Relaxed structures from a DFT study of interstitial Na at the intrinsic stacking fault on (111) in GaAs (F-43m)

They can include metastable forms, forms that only their symmetry keeps from distorting, and reference structures, such as a clean host or a free molecule. Many lattices were held, and may come from another functional. Learned potentials proposed many of the starting structures, and made any amorphous part.

A periodic cell with the fault and a point defect at one site (96 As, 96 Ga and 1 Na atoms, charge +1), relaxed in r2SCAN:
193
Lattice="12.0318 -6.9465 0 0 13.8931 0 0 0 26.2312" pbc="T T T"
As 6.012 -3.472 2.426
As 10.026 -3.474 2.433
As 0 -0.001 2.43
As 4.01 0 2.43
As 8.02 0 2.432
As 2.005 3.469 2.425
As 6.015 3.473 2.432
As 10.029 3.475 2.426
As 0 6.946 2.432
As 4.01 6.946 2.432
As 8.021 6.946 2.432
As 2.005 10.42 2.431
Ga 8.016 -4.628 3.236
Ga 2.005 -1.158 3.241
Ga 6.014 -1.159 3.242
Ga 10.026 -1.158 3.244
Ga 0.002 2.314 3.242
Ga 4.009 2.315 3.242
Ga 8.026 2.318 3.236
Ga 2.005 5.783 3.236
Ga 6.016 5.788 3.243
Ga 10.028 5.788 3.242
Ga 0 9.263 3.242
Ga 4.011 9.263 3.242
As 8.009 -4.624 5.694
As 2.006 -1.159 5.704
As 6.016 -1.161 5.704
As 10.028 -1.159 5.704
As 0.003 2.315 5.703
As 4.009 2.314 5.704
As 8.034 2.322 5.694
As 2.006 5.774 5.694
As 6.017 5.788 5.703
As 10.028 5.785 5.704
As 0 9.263 5.704
As 4.013 9.263 5.704
Ga 10.017 -5.783 6.48
Ga 4.009 -2.315 6.519
Ga 8.023 -2.313 6.519
Ga 12.03 -2.317 6.519
Ga 2.007 1.153 6.519
Ga 6.028 1.163 6.482
Ga 10.03 1.154 6.519
Ga 4.015 4.629 6.518
Ga 8.021 4.633 6.519
Ga 2.007 8.091 6.482
Ga 6.015 8.101 6.519
Ga 0.004 11.579 6.518
As 9.946 -5.742 8.94
As 6.096 1.203 8.941
As 2.006 8.011 8.941
As 4.01 -2.317 8.988
As 8.013 -2.307 8.979
As 12.03 -2.329 8.978
As 2.005 1.156 8.987
As 10.039 1.16 8.978
As 4.015 4.618 8.977
As 8.032 4.639 8.978
As 6.005 8.107 8.978
As 0.001 11.578 8.987
Ga 11.901 -6.871 9.756
Ga 6.019 -3.475 9.815
Ga 10.015 -3.448 9.814
Ga 8.05 -0.002 9.814
Ga 12.017 -0.024 9.813
Ga 4.14 0.073 9.757
Ga 2.007 3.475 9.814
Ga 6.03 3.498 9.813
Ga 10.026 3.471 9.814
Ga 4.028 6.922 9.814
Ga 7.994 6.944 9.814
Ga 2.006 10.27 9.757
Na 2 -1.155 10.955
As 11.968 -6.91 12.295
As 6.027 -3.48 12.279
As 10.021 -3.462 12.278
As 4.071 0.035 12.295
As 8.033 -0.001 12.279
As 12.025 -0.011 12.278
As 2.005 3.486 12.279
As 6.021 3.483 12.278
As 10.015 3.466 12.279
As 4.017 6.936 12.278
As 8.008 6.945 12.279
As 2.004 10.348 12.295
Ga 9.965 -5.755 13.141
Ga 8.02 -2.311 13.12
Ga 12.026 -2.32 13.12
Ga 2.004 1.189 13.125
Ga 6.073 1.191 13.14
Ga 10.031 1.154 13.12
Ga 4.015 4.626 13.119
Ga 8.021 4.636 13.12
Ga 12.003 4.616 13.125
Ga 2.004 8.036 13.14
Ga 6.009 8.101 13.12
Ga 4.037 11.561 13.124
As 10.017 -5.784 15.592
As 4.011 -2.316 15.579
As 8.02 -2.313 15.58
As 12.03 -2.318 15.58
As 2.005 1.158 15.579
As 6.023 1.162 15.591
As 10.029 1.157 15.58
As 4.011 4.628 15.579
As 8.022 4.633 15.58
As 12.03 4.63 15.58
As 2.005 8.095 15.591
As 6.013 8.104 15.58
Ga 12.029 -6.945 16.397
Ga 6.018 -3.475 16.402
Ga 10.024 -3.467 16.408
Ga 4.013 0.001 16.398
Ga 8.027 -0.001 16.408
Ga 12.028 -0.005 16.407
Ga 2.005 3.476 16.403
Ga 6.018 3.479 16.407
Ga 10.023 3.472 16.403
Ga 4.014 6.941 16.407
Ga 8.014 6.945 16.408
Ga 2.005 10.417 16.398
As 4.01 0 18.847
As 12.029 6.947 18.847
As 2.003 10.418 18.847
As 10.023 -3.472 18.856
As 8.021 0 18.856
As 12.029 -0.002 18.855
As 2.003 3.472 18.851
As 6.015 3.475 18.855
As 10.025 3.473 18.852
As 4.009 6.944 18.855
As 8.017 6.946 18.856
As 6.014 10.42 18.851
Ga 8.018 -4.631 19.671
Ga 12.029 -4.631 19.668
Ga 2.003 -1.158 19.662
Ga 6.015 -1.158 19.668
Ga 10.025 -1.158 19.674
Ga 4.009 2.316 19.667
Ga 8.02 2.316 19.67
Ga 12.03 2.314 19.668
Ga 2.003 5.788 19.67
Ga 6.014 5.788 19.674
Ga 10.024 5.789 19.668
Ga 4.009 9.261 19.668
As 12.029 -4.632 22.121
As 6.013 -1.158 22.121
As 10.024 -1.158 22.125
As 4.008 2.315 22.12
As 8.02 2.316 22.123
As 12.03 2.315 22.121
As 2.003 5.788 22.122
As 6.013 5.789 22.125
As 10.024 5.789 22.121
As 4.007 9.262 22.12
As 8.018 9.262 22.123
As 2.003 12.735 22.115
Ga 10.024 -5.789 22.937
Ga 4.007 -2.315 22.934
Ga 8.018 -2.315 22.938
Ga 12.03 -2.316 22.938
Ga 2.003 1.157 22.933
Ga 6.014 1.158 22.936
Ga 10.025 1.158 22.938
Ga 4.008 4.63 22.937
Ga 8.019 4.631 22.938
Ga 2.003 8.104 22.936
Ga 6.013 8.105 22.938
Ga -0.001 11.578 22.934
As 10.025 -5.789 25.392
As 4.007 -2.315 25.388
As 8.019 -2.315 25.393
As 12.03 -2.316 25.392
As 2.004 1.156 25.388
As 6.014 1.158 25.391
As 10.025 1.158 25.393
As 4.009 4.631 25.392
As 8.02 4.631 25.393
As 2.003 8.104 25.392
As 6.014 8.104 25.392
As 0 11.578 25.389
Ga 6.012 -3.472 26.201
Ga 10.025 -3.473 26.206
Ga -0.001 0 26.204
Ga 4.009 0 26.203
Ga 8.019 0 26.206
Ga 12.031 0 26.205
Ga 2.004 3.471 26.201
Ga 6.014 3.473 26.205
Ga 10.027 3.475 26.202
Ga 4.009 6.947 26.205
Ga 8.02 6.947 26.206
Ga 2.004 10.42 26.204

A periodic cell with the fault and a point defect at one site (96 As, 96 Ga and 1 Na atoms, charge +1), relaxed in r2SCAN:
193
Lattice="12.0318 -6.9465 0 0 13.8931 0 0 0 26.2312" pbc="T T T"
Na 1.997 1.153 1.621
As 10.004 -3.462 2.437
As 8.039 0.001 2.436
As 12.02 0.016 2.436
As 6.034 3.484 2.438
As 10.015 3.455 2.436
As 7.999 6.947 2.436
As 4.019 6.963 2.436
As 2.003 10.396 2.437
As 6.023 10.402 2.436
As 4.107 -0.057 2.48
As 2.003 3.585 2.48
As 11.929 6.887 2.481
Ga 11.974 -4.6 3.312
Ga 6.107 -1.211 3.305
Ga 10.033 -1.152 3.273
Ga 4.064 2.346 3.311
Ga 8.02 2.305 3.274
Ga 12.021 2.319 3.274
Ga 9.93 5.734 3.306
Ga 6.006 5.794 3.274
Ga 2.004 5.895 3.305
Ga 4.018 9.266 3.273
Ga 8.019 9.252 3.274
Ga 2.003 12.67 3.312
As 12.025 -4.627 5.747
As 6.025 -1.163 5.744
As 10.025 -1.156 5.723
As 4.016 2.319 5.747
As 8.022 2.315 5.724
As 12.029 2.315 5.724
As 2.004 5.8 5.744
As 6.015 5.791 5.724
As 10.015 5.783 5.745
As 4.011 9.261 5.724
As 8.018 9.261 5.724
As 2.004 12.729 5.747
Ga 2.005 1.158 6.548
Ga 10.026 1.158 6.547
Ga 6.015 8.105 6.547
Ga 8.03 -2.321 6.556
Ga 12.026 -2.305 6.553
Ga 6.026 1.157 6.553
Ga 4.014 4.641 6.554
Ga 8.01 4.625 6.557
Ga 12.024 4.623 6.554
Ga 2.004 8.116 6.556
Ga 10.015 8.103 6.554
Ga 4.016 11.569 6.553
As 4.012 -2.316 8.999
As 8.024 -2.317 9.002
As 2.004 1.158 8.996
As 6.017 1.157 9
As 10.026 1.158 8.995
As -0.001 4.633 8.999
As 4.01 4.634 9
As 8.017 4.629 9.002
As 12.029 4.63 9
As 2.004 8.109 9.002
As 6.015 8.105 8.995
As 10.024 8.103 9
Ga 6.017 -3.474 9.821
Ga 10.028 -3.474 9.823
Ga -0.001 0 9.819
Ga 4.011 0 9.819
Ga 8.023 0 9.821
Ga 2.005 3.475 9.819
Ga 6.013 3.473 9.823
Ga 10.024 3.472 9.821
Ga -0.001 6.949 9.821
Ga 4.011 6.95 9.821
Ga 8.018 6.946 9.821
Ga 2.005 10.422 9.823
As 6.015 -3.474 12.282
As 10.026 -3.473 12.284
As -0.001 0 12.282
As 4.01 0 12.281
As 8.021 0 12.282
As 12.031 0.001 12.282
As 2.005 3.473 12.281
As 6.014 3.473 12.284
As 10.025 3.473 12.282
As 4.01 6.947 12.282
As 8.02 6.947 12.282
As 2.005 10.421 12.284
Ga 10.025 -5.789 13.104
Ga 4.01 -2.315 13.104
Ga 8.02 -2.315 13.104
Ga 2.004 1.158 13.104
Ga 6.015 1.157 13.104
Ga 10.025 1.158 13.106
Ga -0.001 4.631 13.104
Ga 4.009 4.631 13.104
Ga 8.02 4.631 13.104
Ga 12.03 4.631 13.104
Ga 2.004 8.104 13.104
Ga 6.015 8.104 13.106
As 10.027 -5.788 15.569
As 4.011 -2.315 15.568
As 8.019 -2.314 15.568
As 2.005 1.158 15.569
As 6.016 1.159 15.568
As 10.027 1.158 15.57
As 0 4.632 15.568
As 4.011 4.632 15.568
As 8.023 4.633 15.568
As 2.005 8.103 15.568
As 6.016 8.105 15.57
As 0 11.578 15.568
Ga 6.016 -3.472 16.384
Ga 10.025 -3.471 16.38
Ga 0 0 16.383
Ga 4.012 0.001 16.382
Ga 8.021 0.001 16.384
Ga 2.006 3.475 16.382
Ga 6.018 3.475 16.38
Ga 10.028 3.474 16.384
Ga 0 6.947 16.384
Ga 4.011 6.947 16.384
Ga 8.022 6.948 16.384
Ga 2.006 10.418 16.38
As 6.014 -3.473 18.839
As 10.021 -3.47 18.833
As -0.001 0 18.837
As 4.012 0 18.837
As 8.02 0.002 18.838
As 2.005 3.475 18.837
As 6.022 3.477 18.834
As 10.028 3.474 18.838
As 0 6.945 18.839
As 4.011 6.946 18.838
As 8.022 6.948 18.838
As 2.005 10.414 18.833
Ga 8.019 -4.63 19.649
Ga 12.026 -4.627 19.636
Ga 6.017 -1.158 19.65
Ga 10.025 -1.156 19.649
Ga 4.017 2.32 19.636
Ga 8.024 2.317 19.649
Ga 6.018 5.791 19.65
Ga 10.026 5.789 19.65
Ga 0 9.26 19.649
Ga 4.011 9.261 19.649
Ga 2.006 12.729 19.636
Ga 2.006 5.79 19.65
As 8.017 -4.629 22.108
As 12.015 -4.621 22.094
As 6.019 -1.159 22.11
As 10.023 -1.155 22.108
As 4.027 2.326 22.094
As 8.025 2.318 22.108
As 2.005 5.792 22.11
As 6.019 5.792 22.108
As 10.023 5.787 22.109
As -0.001 9.258 22.108
As 4.011 9.258 22.108
As 2.005 12.717 22.094
Ga 2.006 1.158 22.813
Ga 8.023 -2.316 22.926
Ga 12.03 -2.307 22.917
Ga 6.024 1.156 22.917
Ga 10.027 1.158 22.926
Ga 4.013 4.64 22.917
Ga 8.019 4.63 22.927
Ga 12.026 4.626 22.916
Ga 2.005 8.107 22.926
Ga 6.016 8.105 22.926
Ga 10.018 8.102 22.916
Ga 4.017 11.572 22.917
As 2.004 1.158 25.271
As 8.023 -2.317 25.386
As 12.014 -2.298 25.378
As 6.039 1.165 25.378
As 10.026 1.158 25.387
As 4.028 4.648 25.378
As 8.017 4.629 25.387
As 12.024 4.606 25.377
As 2.004 8.108 25.387
As 6.015 8.105 25.387
As 10.001 8.111 25.377
As 4.016 11.554 25.378
Ga 6.027 -3.479 26.208
Ga 10.024 -3.472 26.211
Ga 4.067 -0.033 26.165
Ga 8.032 -0.007 26.209
Ga 2.005 3.54 26.165
Ga 6.017 3.474 26.212
Ga 10.014 3.467 26.209
Ga 8.009 6.939 26.209
Ga 11.972 6.912 26.164
Ga 0 6.96 26.209
Ga 4.009 6.96 26.209
Ga 2.005 10.418 26.211

A periodic cell with the fault and a point defect at one site (96 As, 96 Ga and 1 Na atoms, charge +1), relaxed in r2SCAN:
193
Lattice="12.0318 -6.9465 0 0 13.8931 0 0 0 26.2312" pbc="T T T"
Na 4.017 2.32 0.807
As 10.022 -3.471 2.445
As 8.023 -0.001 2.443
As 12.028 0.002 2.445
As 10.03 3.475 2.445
As 4.011 6.949 2.443
As 8.025 6.949 2.445
As 12.029 6.945 2.444
As 2.005 10.415 2.445
As 6.016 10.415 2.445
As 4.011 -0.022 2.456
As 1.986 3.484 2.456
As 6.036 3.485 2.456
Ga 8.021 -4.631 3.271
Ga 12.016 -4.638 3.272
Ga 6.03 -1.168 3.272
Ga 10.027 -1.158 3.269
Ga 8.037 2.309 3.273
Ga 2.004 5.806 3.272
Ga 6.018 5.806 3.273
Ga 10.026 5.788 3.269
Ga 0 9.262 3.271
Ga 4.01 9.262 3.269
Ga 1.991 12.726 3.272
Ga 4.011 2.316 3.451
As 8.021 -4.632 5.722
As 12.025 -4.63 5.723
As 6.017 -1.164 5.723
As 10.026 -1.158 5.72
As 8.026 2.316 5.723
As 2.001 5.793 5.723
As 6.019 5.793 5.723
As 10.026 5.788 5.72
As -0.001 9.262 5.722
As 4.01 9.261 5.72
As 2.003 12.729 5.723
As 4.01 2.315 5.841
Ga 8.025 -2.319 6.544
Ga 12.029 -2.314 6.544
Ga 10.031 1.155 6.544
Ga 8.023 4.632 6.545
Ga 12.027 4.628 6.544
Ga 2.005 8.109 6.544
Ga 6.016 8.109 6.544
Ga 10.022 8.101 6.544
Ga 4.01 11.574 6.544
Ga 1.973 1.139 6.565
Ga 6.048 1.139 6.566
Ga 4.01 4.667 6.566
As 8.022 -2.317 8.993
As 12.03 -2.315 8.993
As 1.999 1.154 9.008
As 6.022 1.153 9.009
As 10.027 1.156 8.993
As 4.01 4.638 9.009
As 8.022 4.631 8.993
As 12.03 4.63 8.993
As 2.005 8.105 8.994
As 6.015 8.105 8.993
As 10.025 8.103 8.993
As 4.01 11.575 8.993
Ga 6.017 -3.474 9.817
Ga 10.026 -3.475 9.816
Ga 4.01 -0.005 9.818
Ga 8.028 -0.005 9.824
Ga 2.001 3.475 9.818
Ga 6.019 3.475 9.819
Ga 10.026 3.472 9.816
Ga 0.001 6.947 9.817
Ga 8.02 6.947 9.816
Ga 12.025 6.942 9.824
Ga 4.01 6.954 9.824
Ga 2.004 10.42 9.816
As 6.015 -3.473 12.28
As 10.026 -3.474 12.279
As 4.01 -0.001 12.281
As 8.023 -0.002 12.285
As 2.004 3.473 12.281
As 6.016 3.473 12.281
As 10.026 3.472 12.279
As 0 6.946 12.28
As 4.01 6.948 12.285
As 8.02 6.946 12.28
As 12.029 6.945 12.285
As 2.005 10.42 12.28
Ga 8.021 -2.318 13.104
Ga 12.03 -2.316 13.103
Ga 2.004 1.157 13.102
Ga 6.015 1.157 13.102
Ga 10.027 1.157 13.104
Ga 4.01 4.63 13.102
Ga 8.021 4.631 13.103
Ga 12.03 4.629 13.104
Ga 2.003 8.105 13.104
Ga 6.016 8.105 13.104
Ga 10.024 8.104 13.104
Ga 4.01 11.576 13.103
As 10.026 -5.789 15.568
As 4.01 -2.316 15.569
As 8.021 -2.316 15.569
As 2.006 1.158 15.567
As 6.015 1.158 15.567
As 10.027 1.158 15.569
As -0.001 4.631 15.569
As 4.01 4.63 15.567
As 8.021 4.631 15.569
As 2.004 8.104 15.569
As 6.016 8.104 15.569
As 0 11.577 15.568
Ga 6.016 -3.473 16.384
Ga 10.026 -3.473 16.383
Ga 0.001 0.001 16.379
Ga 4.011 0 16.382
Ga 8.02 0.001 16.379
Ga 2.005 3.473 16.382
Ga 6.016 3.473 16.383
Ga 10.027 3.473 16.383
Ga 0 6.947 16.384
Ga 4.011 6.945 16.379
Ga 8.021 6.947 16.383
Ga 2.005 10.42 16.383
As 10.025 -3.472 18.839
As 0.002 0.002 18.833
As 4.01 0 18.838
As 8.017 0.002 18.833
As 12.03 0.001 18.839
As 2.004 3.473 18.838
As 6.015 3.473 18.838
As 10.027 3.474 18.839
As 4.01 6.943 18.833
As 8.022 6.947 18.838
As 2.005 10.419 18.839
As 6.015 10.418 18.839
Ga 2.005 -1.158 19.647
Ga 6.015 -1.158 19.646
Ga 10.021 -1.154 19.643
Ga -0.001 2.316 19.647
Ga 4.01 2.316 19.648
Ga 8.021 2.316 19.647
Ga 2.004 5.789 19.647
Ga 6.016 5.789 19.646
Ga 10.031 5.792 19.642
Ga 4.01 9.256 19.643
Ga 8.021 -4.631 19.651
Ga 0 9.262 19.651
As 8.02 -4.631 22.111
As 12.029 -4.632 22.107
As 6.017 -1.159 22.107
As 10.013 -1.15 22.1
As 4.01 2.315 22.109
As 8.023 2.314 22.107
As 2.004 5.792 22.107
As 6.016 5.792 22.107
As 10.039 5.796 22.1
As 4.01 9.248 22.1
As -0.001 9.262 22.111
As 2.002 12.734 22.107
Ga 10.024 -5.785 22.927
Ga 8.019 -2.318 22.927
Ga 12.02 -2.309 22.887
Ga 2.004 1.158 22.915
Ga 6.016 1.158 22.913
Ga 10.028 1.161 22.927
Ga 4.01 4.632 22.913
Ga 8.032 4.638 22.885
Ga 2.001 8.105 22.927
Ga 6.019 8.105 22.927
Ga 0.001 11.575 22.927
Ga 4.01 11.565 22.887
As 11.936 -2.26 25.348
As 8.119 4.688 25.347
As 4.011 11.467 25.349
As 10.034 -5.78 25.387
As 8.01 -2.314 25.387
As 1.99 1.149 25.378
As 6.033 1.149 25.376
As 10.019 1.167 25.387
As 4.011 4.651 25.376
As 2.001 8.094 25.387
As 6.02 8.094 25.387
As 0.011 11.58 25.387
Ga 9.994 -3.479 26.225
Ga 4.012 -0.174 26.153
Ga 8.032 -0.006 26.222
Ga 12.021 0.033 26.225
Ga 10.061 3.467 26.225
Ga 1.855 3.561 26.153
Ga 6.17 3.563 26.151
Ga 12.022 6.942 26.222
Ga 4.011 6.959 26.222
Ga 8.033 6.98 26.225
Ga 1.983 10.395 26.225
Ga 6.039 10.395 26.225

A periodic cell with the fault and a point defect at one site (96 As, 96 Ga and 1 Na atoms, charge +1), relaxed in r2SCAN:
193
Lattice="12.0318 -6.9465 0 0 13.8931 0 0 0 26.2312" pbc="T T T"
As 6.015 -3.474 2.426
As 10.026 -3.474 2.425
As 0.002 0.002 2.42
As 4.01 0 2.423
As 8.017 0.001 2.419
As 2.005 3.473 2.423
As 6.015 3.473 2.424
As 10.025 3.473 2.426
As -0.001 6.946 2.426
As 4.01 6.943 2.419
As 8.02 6.946 2.426
As 2.004 10.419 2.426
Ga 8.02 -4.631 3.237
Ga 2.005 -1.156 3.236
Ga 6.015 -1.157 3.236
Ga 10.021 -1.155 3.23
Ga 0.001 2.315 3.236
Ga 4.01 2.315 3.234
Ga 8.019 2.314 3.236
Ga 2.006 5.788 3.236
Ga 6.014 5.788 3.236
Ga 10.031 5.791 3.23
Ga -0.001 9.262 3.237
Ga 4.01 9.256 3.23
As 8.022 -4.631 5.697
As 2.004 -1.156 5.698
As 6.018 -1.156 5.697
As 10.015 -1.151 5.688
As 0.002 2.313 5.697
As 4.011 2.315 5.697
As 8.021 2.313 5.698
As 2.008 5.789 5.698
As 6.015 5.789 5.698
As 10.039 5.796 5.687
As 4.011 9.248 5.688
As 0 9.262 5.698
Ga 10.027 -5.785 6.512
Ga 8.019 -2.318 6.512
Ga 12.022 -2.31 6.476
Ga 2.01 1.16 6.512
Ga 6.014 1.16 6.512
Ga 10.028 1.16 6.513
Ga 4.012 4.627 6.512
Ga 8.033 4.637 6.475
Ga 2.003 8.103 6.513
Ga 6.02 8.104 6.512
Ga 0.003 11.575 6.512
Ga 4.011 11.565 6.476
As 11.953 -2.27 8.935
As 8.104 4.678 8.934
As 4.011 11.485 8.935
As 10.037 -5.78 8.971
As 8.01 -2.312 8.972
As 2.007 1.158 8.981
As 6.017 1.159 8.981
As 10.018 1.166 8.972
As 4.013 4.63 8.981
As 2.003 8.091 8.972
As 6.02 8.091 8.972
As 0.013 11.581 8.972
Ga 9.999 -3.475 9.808
Ga 4.012 -0.149 9.751
Ga -0.001 -0.001 9.807
Ga 8.024 -0.001 9.808
Ga 12.021 0.025 9.807
Ga 1.878 3.548 9.751
Ga 6.149 3.549 9.75
Ga 10.057 3.471 9.808
Ga 4.012 6.948 9.808
Ga 8.035 6.973 9.808
Ga 1.991 10.396 9.808
Ga 6.033 10.396 9.807
Na 4.017 2.319 10.95
As 10.015 -3.474 12.272
As 4.012 -0.07 12.289
As 8.033 -0.007 12.273
As 12.027 0.011 12.272
As 1.945 3.51 12.288
As 6.081 3.511 12.289
As 10.04 3.473 12.273
As 12.021 6.94 12.272
As 4.011 6.96 12.273
As 8.027 6.959 12.273
As 1.999 10.409 12.273
As 6.023 10.41 12.272
Ga 10.028 -5.783 13.114
Ga 8.016 -2.318 13.114
Ga 11.973 -2.282 13.134
Ga 1.979 1.143 13.118
Ga 6.044 1.143 13.119
Ga 10.026 1.163 13.114
Ga 4.012 4.663 13.119
Ga 8.083 4.666 13.134
Ga 2.001 8.1 13.114
Ga 6.02 8.101 13.114
Ga 4.01 11.51 13.133
Ga 0.006 11.576 13.114
As 10.027 -5.786 15.574
As 8.018 -2.316 15.574
As 12.023 -2.311 15.585
As 2.004 1.157 15.572
As 6.017 1.158 15.574
As 10.025 1.16 15.574
As 4.011 4.632 15.574
As 8.03 4.636 15.586
As 2.003 8.102 15.574
As 6.017 8.102 15.574
As 0.002 11.577 15.574
As 4.01 11.568 15.585
Ga 10.02 -3.474 16.402
Ga 4.01 -0.002 16.39
Ga 8.024 -0.001 16.397
Ga 12.029 0.005 16.401
Ga 2.003 3.475 16.391
Ga 6.019 3.475 16.392
Ga 10.033 3.472 16.402
Ga 4.01 6.95 16.397
Ga 12.029 6.945 16.396
Ga 8.024 6.953 16.402
Ga 2.001 10.415 16.402
Ga 6.019 10.415 16.401
As 12.03 -6.947 18.845
As 10.023 -3.473 18.849
As 4.008 -0.001 18.84
As 8.018 0 18.846
As 12.029 0.001 18.849
As 2.002 3.473 18.84
As 6.015 3.474 18.842
As 10.027 3.473 18.85
As 4.008 6.945 18.846
As 8.02 6.948 18.85
As 2.002 10.418 18.849
As 6.014 10.418 18.849
Ga 8.019 -4.631 19.668
Ga 12.03 -4.631 19.662
Ga 6.014 -1.158 19.662
Ga 10.024 -1.157 19.664
Ga 4.009 2.315 19.656
Ga 8.02 2.316 19.662
Ga 12.03 2.315 19.668
Ga 2.003 5.789 19.662
Ga 6.015 5.789 19.662
Ga 10.026 5.789 19.664
Ga 4.009 9.261 19.664
Ga 2.003 12.735 19.662
As 12.03 -4.631 22.114
As 2.003 -1.158 22.114
As 6.013 -1.158 22.114
As 10.023 -1.158 22.116
As 4.008 2.315 22.109
As 8.018 2.316 22.114
As 12.029 2.315 22.119
As 2.003 5.788 22.114
As 6.014 5.788 22.115
As 10.025 5.789 22.116
As 4.008 9.261 22.117
As 8.019 9.262 22.119
Ga 10.025 -5.789 22.931
Ga 8.018 -2.315 22.931
Ga 12.029 -2.315 22.93
Ga 2.004 1.158 22.927
Ga 6.013 1.159 22.928
Ga 10.024 1.158 22.931
Ga 4.009 4.63 22.927
Ga 8.019 4.631 22.93
Ga 12.03 4.631 22.931
Ga 2.003 8.103 22.931
Ga 6.014 8.104 22.931
Ga 4.008 11.577 22.93
As 10.025 -5.789 25.386
As 8.019 -2.316 25.386
As 12.03 -2.316 25.385
As 2.004 1.158 25.382
As 6.012 1.158 25.382
As 10.024 1.158 25.386
As 4.009 4.629 25.382
As 8.019 4.631 25.385
As 12.03 4.631 25.386
As 2.003 8.104 25.386
As 6.014 8.104 25.386
As 4.008 11.577 25.385
Ga 6.014 -3.473 26.199
Ga 10.025 -3.473 26.199
Ga 0 0.001 26.195
Ga 4.009 0 26.197
Ga 8.017 0.001 26.194
Ga 12.03 0 26.199
Ga 2.003 3.473 26.197
Ga 6.014 3.473 26.197
Ga 10.024 3.473 26.199
Ga 4.009 6.944 26.194
Ga 8.019 6.946 26.199
Ga 2.003 10.42 26.199
